Relaxed structures: P63mc InN(11-20) on F-43m BP(111)A

2 cells of InN(11-20) on 8 of BP(111)A, with [1-100] along [10-1]; the film is strained by +4.4% and −3.1% in the plane and −0.7% along its normal. The learned potential PET-MAD placed the film on the substrate, for up to three pairs of terminations. DFT then relaxed up to 6 Å on each side of the interface, with the rest of the substrate held and the rest of the film rigid, and the same atoms of each slab alone.

The interface (72 B, 52 In, 52 N and 72 P atoms), relaxed in r2SCAN+rVV10:
248
Lattice="6.4021 0 0 0 11.0887 0 0 0 60.48" pbc="T T F"
B 1.61 0.911 7.568
B 4.811 6.455 7.568
P 4.811 2.786 8.17
P 1.61 8.33 8.17
P 0.058 0.032 8.369
P 3.149 0.051 8.388
P 1.617 2.717 8.363
P 3.259 5.576 8.369
P 6.35 5.596 8.388
P 4.817 8.261 8.363
B 4.801 1.017 8.935
B 3.273 3.666 8.947
B 6.343 3.663 8.932
B 1.6 6.561 8.935
B 0.072 9.21 8.947
B 3.142 9.207 8.932
B 1.589 0.945 9.323
B 4.79 6.489 9.323
P 4.814 0.921 10.964
P 0.001 3.687 10.955
P 3.205 3.694 10.963
P 1.613 6.465 10.964
P 0.004 9.238 10.963
P 3.201 9.231 10.955
P 1.611 0.925 11.153
P 4.812 6.47 11.153
B 1.602 4.621 11.619
B 4.803 10.165 11.619
B 3.219 1.847 11.658
B 6.388 1.848 11.664
B 4.801 4.602 11.657
B 0.018 7.391 11.658
B 3.187 7.393 11.664
B 1.599 10.146 11.657
P 0 1.848 13.612
P 3.201 1.848 13.612
P 1.601 4.62 13.612
P 4.802 4.62 13.612
P 0 7.393 13.612
P 3.201 7.393 13.612
P 1.601 10.165 13.612
P 4.802 10.165 13.612
B 0 0 14.265
B 3.201 0 14.265
B 1.601 2.772 14.265
B 4.802 2.772 14.265
B 0 5.544 14.265
B 3.201 5.544 14.265
B 1.601 8.316 14.265
B 4.802 8.316 14.265
P 0 0 16.226
P 3.201 0 16.226
P 1.601 2.772 16.226
P 4.802 2.772 16.226
P 0 5.544 16.226
P 3.201 5.544 16.226
P 1.601 8.316 16.226
P 4.802 8.316 16.226
B 1.601 0.924 16.879
B 4.802 0.924 16.879
B 0 3.696 16.879
B 3.201 3.696 16.879
B 1.601 6.468 16.879
B 4.802 6.468 16.879
B 0 9.241 16.879
B 3.201 9.241 16.879
P 1.601 0.924 18.839
P 4.802 0.924 18.839
P 0 3.696 18.839
P 3.201 3.696 18.839
P 1.601 6.468 18.839
P 4.802 6.468 18.839
P 0 9.241 18.839
P 3.201 9.241 18.839
B 0 1.848 19.493
B 3.201 1.848 19.493
B 1.601 4.62 19.493
B 4.802 4.62 19.493
B 0 7.393 19.493
B 3.201 7.393 19.493
B 1.601 10.165 19.493
B 4.802 10.165 19.493
P 0 1.848 21.453
P 3.201 1.848 21.453
P 1.601 4.62 21.453
P 4.802 4.62 21.453
P 0 7.393 21.453
P 3.201 7.393 21.453
P 1.601 10.165 21.453
P 4.802 10.165 21.453
B 0 0 22.106
B 3.201 0 22.106
B 1.601 2.772 22.106
B 4.802 2.772 22.106
B 0 5.544 22.106
B 3.201 5.544 22.106
B 1.601 8.316 22.106
B 4.802 8.316 22.106
P 0 0 24.067
P 3.201 0 24.067
P 1.601 2.772 24.067
P 4.802 2.772 24.067
P 0 5.544 24.067
P 3.201 5.544 24.067
P 1.601 8.316 24.067
P 4.802 8.316 24.067
B 1.601 0.924 24.72
B 4.802 0.924 24.72
B 0 3.696 24.72
B 3.201 3.696 24.72
B 1.601 6.468 24.72
B 4.802 6.468 24.72
B 0 9.241 24.72
B 3.201 9.241 24.72
P 6.367 3.72 26.63
P 1.586 0.938 26.712
P 4.814 0.922 26.698
P 3.202 3.679 26.702
P 1.6 6.446 26.684
P 4.806 6.497 26.657
P 0.013 9.222 26.662
P 3.185 9.262 26.745
B 6.394 1.909 27.334
B 1.573 4.563 27.308
B 4.783 4.679 27.341
B 0.024 7.385 27.348
B 3.19 7.384 27.306
B 4.847 10.163 27.333
B 3.204 1.811 27.365
B 1.547 10.196 27.41
P 1.253 4.291 29.226
P 3.255 7.322 29.221
P 3.291 1.791 29.337
P 6.388 2.328 29.263
P 4.732 4.815 29.299
P 0.031 7.299 29.326
P 5.178 10.03 29.253
P 1.111 10.098 29.415
B 4.688 2.961 29.93
B 4.83 8.217 29.855
B 0.002 5.528 29.991
B 1.543 8.228 30.179
B 4.032 0.171 30.343
B 1.683 2.586 30.296
N 1.718 2.469 31.749
N 1.708 8.167 31.669
N 3.727 10.904 31.655
In 1.581 0.286 31.766
In 1.353 5.89 31.877
In 3.897 8.504 31.885
In 3.849 3.346 31.983
N 3.353 5.371 32.205
In 0.528 3.178 33.523
In 0.547 8.67 33.496
N 0.501 10.841 33.507
In 4.825 0.386 33.559
N 4.875 2.504 33.681
N 0.356 5.317 33.714
In 4.71 5.949 33.682
N 4.878 8.126 33.714
In 1.599 0.39 35.32
N 1.617 2.542 35.294
In 1.601 5.928 35.344
N 1.621 8.114 35.292
N 3.697 10.883 35.3
In 3.706 3.161 35.374
In 3.699 8.723 35.394
N 3.65 5.308 35.454
In 4.825 0.386 37.1
N 4.837 2.549 37.101
In 0.523 3.159 37.1
N 0.515 5.322 37.1
In 4.825 5.93 37.1
N 4.837 8.094 37.101
In 0.523 8.704 37.1
N 0.515 10.867 37.1
In 1.624 0.386 38.858
N 1.636 2.549 38.859
In 3.724 3.159 38.858
N 3.716 5.322 38.858
In 1.624 5.93 38.858
N 1.636 8.094 38.859
In 3.724 8.704 38.858
N 3.716 10.867 38.858
In 4.825 0.386 40.615
N 4.837 2.549 40.616
In 0.523 3.159 40.616
N 0.515 5.322 40.616
In 4.825 5.93 40.615
N 4.837 8.094 40.616
In 0.523 8.704 40.616
N 0.515 10.867 40.616
In 1.624 0.386 42.373
N 1.636 2.549 42.374
In 3.724 3.159 42.374
N 3.716 5.322 42.374
In 1.624 5.93 42.373
N 1.636 8.094 42.374
In 3.724 8.704 42.374
N 3.716 10.867 42.374
In 4.825 0.386 44.131
N 4.837 2.549 44.132
In 0.523 3.159 44.132
N 0.515 5.322 44.132
In 4.825 5.93 44.131
N 4.837 8.094 44.132
In 0.523 8.704 44.132
N 0.515 10.867 44.132
In 1.624 0.386 45.889
N 1.636 2.549 45.89
In 3.724 3.159 45.89
N 3.716 5.322 45.889
In 1.624 5.93 45.889
N 1.636 8.094 45.89
In 3.724 8.704 45.89
N 3.716 10.867 45.889
In 4.825 0.386 47.647
N 4.837 2.549 47.648
In 0.523 3.159 47.648
N 0.515 5.322 47.647
In 4.825 5.93 47.647
N 4.837 8.094 47.648
In 0.523 8.704 47.648
N 0.515 10.867 47.647
In 1.633 0.396 49.371
N 1.627 2.561 49.413
In 3.718 3.168 49.372
N 3.723 5.332 49.413
In 1.633 5.94 49.371
N 1.627 8.105 49.413
In 3.718 8.713 49.372
N 3.723 10.877 49.413
In 4.845 0.392 51.205
N 4.836 2.55 51.156
In 0.505 3.165 51.204
N 0.514 5.322 51.155
In 4.845 5.937 51.205
N 4.836 8.094 51.156
In 0.505 8.71 51.204
N 0.514 10.867 51.155
In 1.823 0.509 52.675
In 3.527 3.28 52.678
In 1.823 6.054 52.675
In 3.527 8.825 52.678
N 1.599 2.542 52.932
N 3.75 5.313 52.931
N 1.599 8.087 52.932
N 3.75 10.857 52.931

The strained slab of P63mc InN(11-20) alone (52 In and 52 N atoms), relaxed in r2SCAN+rVV10:
104
Lattice="6.4021 0 0 0 11.0887 0 0 0 34.56" pbc="T T F"
N 1.461 2.625 6.726
N 3.602 5.397 6.727
N 1.461 8.17 6.726
N 3.602 10.942 6.727
In 1.662 0.58 6.953
In 3.401 3.352 6.953
In 1.662 6.124 6.953
In 3.401 8.896 6.953
In 4.696 0.469 8.452
N 4.697 2.627 8.5
In 0.368 3.241 8.452
N 0.365 5.399 8.5
In 4.696 6.013 8.452
N 4.697 8.171 8.5
In 0.368 8.786 8.452
N 0.365 10.944 8.5
In 1.488 0.472 10.272
N 1.483 2.639 10.251
In 3.575 3.244 10.272
N 3.579 5.41 10.25
In 1.488 6.017 10.272
N 1.483 8.183 10.251
In 3.575 8.788 10.272
N 3.579 10.954 10.25
In 4.681 0.464 12.007
N 4.692 2.628 12.008
In 0.379 3.238 12.008
N 0.37 5.401 12.008
In 4.681 6.009 12.007
N 4.692 8.172 12.008
In 0.379 8.782 12.008
N 0.37 10.945 12.008
In 1.48 0.464 13.765
N 1.492 2.628 13.766
In 3.58 3.238 13.766
N 3.571 5.401 13.765
In 1.48 6.009 13.765
N 1.492 8.172 13.766
In 3.58 8.782 13.766
N 3.571 10.945 13.765
In 4.681 0.464 15.523
N 4.692 2.628 15.524
In 0.379 3.238 15.524
N 0.37 5.401 15.523
In 4.681 6.009 15.523
N 4.692 8.172 15.524
In 0.379 8.782 15.524
N 0.37 10.945 15.523
In 1.48 0.464 17.281
N 1.492 2.628 17.282
In 3.58 3.238 17.282
N 3.571 5.401 17.281
In 1.48 6.009 17.281
N 1.492 8.172 17.282
In 3.58 8.782 17.282
N 3.571 10.945 17.281
In 4.681 0.464 19.039
N 4.692 2.628 19.04
In 0.379 3.238 19.039
N 0.37 5.401 19.039
In 4.681 6.009 19.039
N 4.692 8.172 19.04
In 0.379 8.782 19.039
N 0.37 10.945 19.039
In 1.48 0.464 20.797
N 1.492 2.628 20.798
In 3.58 3.238 20.797
N 3.571 5.401 20.797
In 1.48 6.009 20.797
N 1.492 8.172 20.798
In 3.58 8.782 20.797
N 3.571 10.945 20.797
In 4.681 0.464 22.555
N 4.692 2.628 22.555
In 0.379 3.238 22.555
N 0.37 5.401 22.555
In 4.681 6.009 22.555
N 4.692 8.172 22.555
In 0.379 8.782 22.555
N 0.37 10.945 22.555
In 1.488 0.474 24.279
N 1.483 2.639 24.32
In 3.574 3.247 24.28
N 3.579 5.411 24.321
In 1.488 6.019 24.279
N 1.483 8.184 24.32
In 3.574 8.791 24.28
N 3.579 10.955 24.321
In 4.701 0.471 26.113
N 4.691 2.628 26.063
In 0.361 3.244 26.111
N 0.369 5.401 26.063
In 4.701 6.015 26.113
N 4.691 8.172 26.063
In 0.361 8.788 26.111
N 0.369 10.945 26.063
In 1.679 0.588 27.583
In 3.383 3.359 27.586
In 1.679 6.132 27.583
In 3.383 8.903 27.586
N 1.455 2.621 27.84
N 3.605 5.391 27.839
N 1.455 8.165 27.84
N 3.605 10.936 27.839

The interface (72 B, 52 In, 52 N and 72 P atoms), relaxed in r2SCAN+rVV10:
248
Lattice="6.4021 0 0 0 11.0887 0 0 0 60.48" pbc="T T F"
P 0.039 0.028 7.675
P 3.163 0.027 7.671
P 1.603 2.727 7.666
P 3.24 5.572 7.675
P 6.364 5.571 7.671
P 4.804 8.272 7.666
B 4.802 0.482 8.536
B 1.602 0.927 8.496
B 0.394 3.922 8.533
B 2.812 3.923 8.531
B 1.601 6.027 8.536
B 4.803 6.472 8.496
B 3.595 9.466 8.533
B 6.013 9.467 8.531
P 1.602 0.925 10.417
P 4.803 0.929 10.414
P 0.001 3.696 10.411
P 3.204 3.696 10.41
P 1.602 6.473 10.414
P 4.803 6.469 10.417
P 0.003 9.241 10.41
P 3.201 9.241 10.411
B 0.008 1.846 11.058
B 3.196 1.846 11.058
B 1.601 4.621 11.092
B 4.803 4.628 11.056
B 3.209 7.39 11.058
B 6.397 7.391 11.058
B 1.602 10.172 11.056
B 4.802 10.166 11.092
P 0 1.848 13.029
P 3.201 1.848 13.029
P 1.601 4.62 13.029
P 4.802 4.62 13.029
P 0 7.393 13.029
P 3.201 7.393 13.029
P 1.601 10.165 13.029
P 4.802 10.165 13.029
B 0 0 13.682
B 3.201 0 13.682
B 1.601 2.772 13.682
B 4.802 2.772 13.682
B 0 5.544 13.682
B 3.201 5.544 13.682
B 1.601 8.316 13.682
B 4.802 8.316 13.682
P 0 0 15.642
P 3.201 0 15.642
P 1.601 2.772 15.642
P 4.802 2.772 15.642
P 0 5.544 15.642
P 3.201 5.544 15.642
P 1.601 8.316 15.642
P 4.802 8.316 15.642
B 1.601 0.924 16.296
B 4.802 0.924 16.296
B 0 3.696 16.296
B 3.201 3.696 16.296
B 1.601 6.468 16.296
B 4.802 6.468 16.296
B 0 9.241 16.296
B 3.201 9.241 16.296
P 1.601 0.924 18.256
P 4.802 0.924 18.256
P 0 3.696 18.256
P 3.201 3.696 18.256
P 1.601 6.468 18.256
P 4.802 6.468 18.256
P 0 9.241 18.256
P 3.201 9.241 18.256
B 0 1.848 18.909
B 3.201 1.848 18.909
B 1.601 4.62 18.909
B 4.802 4.62 18.909
B 0 7.393 18.909
B 3.201 7.393 18.909
B 1.601 10.165 18.909
B 4.802 10.165 18.909
P 0 1.848 20.87
P 3.201 1.848 20.87
P 1.601 4.62 20.87
P 4.802 4.62 20.87
P 0 7.393 20.87
P 3.201 7.393 20.87
P 1.601 10.165 20.87
P 4.802 10.165 20.87
B 0 0 21.523
B 3.201 0 21.523
B 1.601 2.772 21.523
B 4.802 2.772 21.523
B 0 5.544 21.523
B 3.201 5.544 21.523
B 1.601 8.316 21.523
B 4.802 8.316 21.523
P 0 0 23.483
P 3.201 0 23.483
P 1.601 2.772 23.483
P 4.802 2.772 23.483
P 0 5.544 23.483
P 3.201 5.544 23.483
P 1.601 8.316 23.483
P 4.802 8.316 23.483
B 1.601 0.924 24.137
B 4.802 0.924 24.137
B 0 3.696 24.137
B 3.201 3.696 24.137
B 1.601 6.468 24.137
B 4.802 6.468 24.137
B 0 9.241 24.137
B 3.201 9.241 24.137
P 1.574 0.917 26.108
P 4.774 0.932 26.108
P 0.006 3.683 26.081
P 3.199 3.69 26.087
P 1.627 6.468 26.101
P 4.839 6.471 26.093
P 3.208 9.246 26.101
P 0.007 9.252 26.133
B 1.601 4.607 26.729
B 4.818 4.61 26.692
B 3.246 7.394 26.725
B 3.152 1.849 26.752
B 6.368 1.848 26.767
B 0.042 7.397 26.772
B 1.621 10.168 26.788
B 4.783 10.19 26.776
P 4.84 4.593 28.628
P 3.094 1.846 28.729
P 1.586 4.602 28.684
P 3.302 7.401 28.679
P 6.316 1.833 28.761
P 0.109 7.38 28.768
P 1.637 10.154 28.78
P 4.775 10.213 28.766
B 3.242 5.525 29.202
B 4.686 2.772 29.279
B 0.016 5.532 29.312
B 1.746 8.297 29.346
B 4.911 8.336 29.313
B 0.003 11.048 29.367
B 1.421 2.81 29.555
B 3.153 0.06 29.654
P 3.626 5.303 31.027
N 1.284 2.847 31.08
P 5.327 9.026 31.102
N 2.976 0.329 31.186
In 0.741 0.588 31.486
In 3.431 2.546 31.467
In 0.317 5.06 31.564
In 2.268 8.065 31.629
N 0.107 8.265 31.864
N 2.435 5.814 32.05
In 3.891 10.625 33.09
N 5.975 0.348 33.359
N 3.529 8.483 33.415
N 5.828 5.549 33.545
N 3.787 2.963 33.569
In 5.809 2.424 33.735
In 3.708 5.102 33.734
In 5.596 7.72 33.686
N 2.727 0.061 35.066
N 0.45 8.516 35.23
In 0.56 10.676 35.167
In 2.691 2.203 35.262
N 0.666 2.965 35.311
In 0.594 5.122 35.305
In 2.564 7.995 35.265
N 2.605 5.826 35.37
N 5.842 0.17 37.011
In 5.85 2.333 37.011
N 3.762 2.943 37.011
In 3.75 5.106 37.01
N 5.842 5.714 37.011
In 5.85 7.877 37.011
N 3.762 8.487 37.011
In 3.75 10.65 37.01
N 2.641 0.17 38.768
In 2.649 2.333 38.769
N 0.561 2.943 38.769
In 0.549 5.106 38.768
N 2.641 5.714 38.768
In 2.649 7.877 38.769
N 0.561 8.487 38.769
In 0.549 10.65 38.768
N 5.842 0.17 40.526
In 5.85 2.333 40.527
N 3.762 2.943 40.527
In 3.75 5.106 40.526
N 5.842 5.714 40.526
In 5.85 7.877 40.527
N 3.762 8.487 40.527
In 3.75 10.65 40.526
N 2.641 0.17 42.284
In 2.649 2.333 42.285
N 0.561 2.943 42.285
In 0.549 5.106 42.284
N 2.641 5.714 42.284
In 2.649 7.877 42.285
N 0.561 8.487 42.285
In 0.549 10.65 42.284
N 5.842 0.17 44.042
In 5.85 2.333 44.042
N 3.762 2.943 44.043
In 3.75 5.106 44.042
N 5.842 5.714 44.042
In 5.85 7.877 44.042
N 3.762 8.487 44.043
In 3.75 10.65 44.042
N 2.641 0.17 45.8
In 2.649 2.333 45.8
N 0.561 2.943 45.801
In 0.549 5.106 45.8
N 2.641 5.714 45.8
In 2.649 7.877 45.8
N 0.561 8.487 45.801
In 0.549 10.65 45.8
N 5.842 0.17 47.558
In 5.85 2.333 47.558
N 3.762 2.943 47.558
In 3.75 5.106 47.557
N 5.842 5.714 47.558
In 5.85 7.877 47.558
N 3.762 8.487 47.558
In 3.75 10.65 47.557
N 2.648 0.16 49.324
In 2.643 2.324 49.283
N 0.552 2.931 49.323
In 0.558 5.096 49.282
N 2.648 5.704 49.324
In 2.643 7.868 49.283
N 0.552 8.475 49.323
In 0.558 10.64 49.282
N 5.841 0.17 51.066
In 5.832 2.327 51.114
N 3.761 2.942 51.066
In 3.77 5.1 51.116
N 5.841 5.714 51.066
In 5.832 7.871 51.114
N 3.761 8.487 51.066
In 3.77 10.644 51.116
In 2.452 2.212 52.589
In 0.748 4.983 52.586
In 2.452 7.756 52.589
In 0.748 10.527 52.586
N 2.674 0.179 52.842
N 0.524 2.95 52.843
N 2.674 5.723 52.842
N 0.524 8.494 52.843
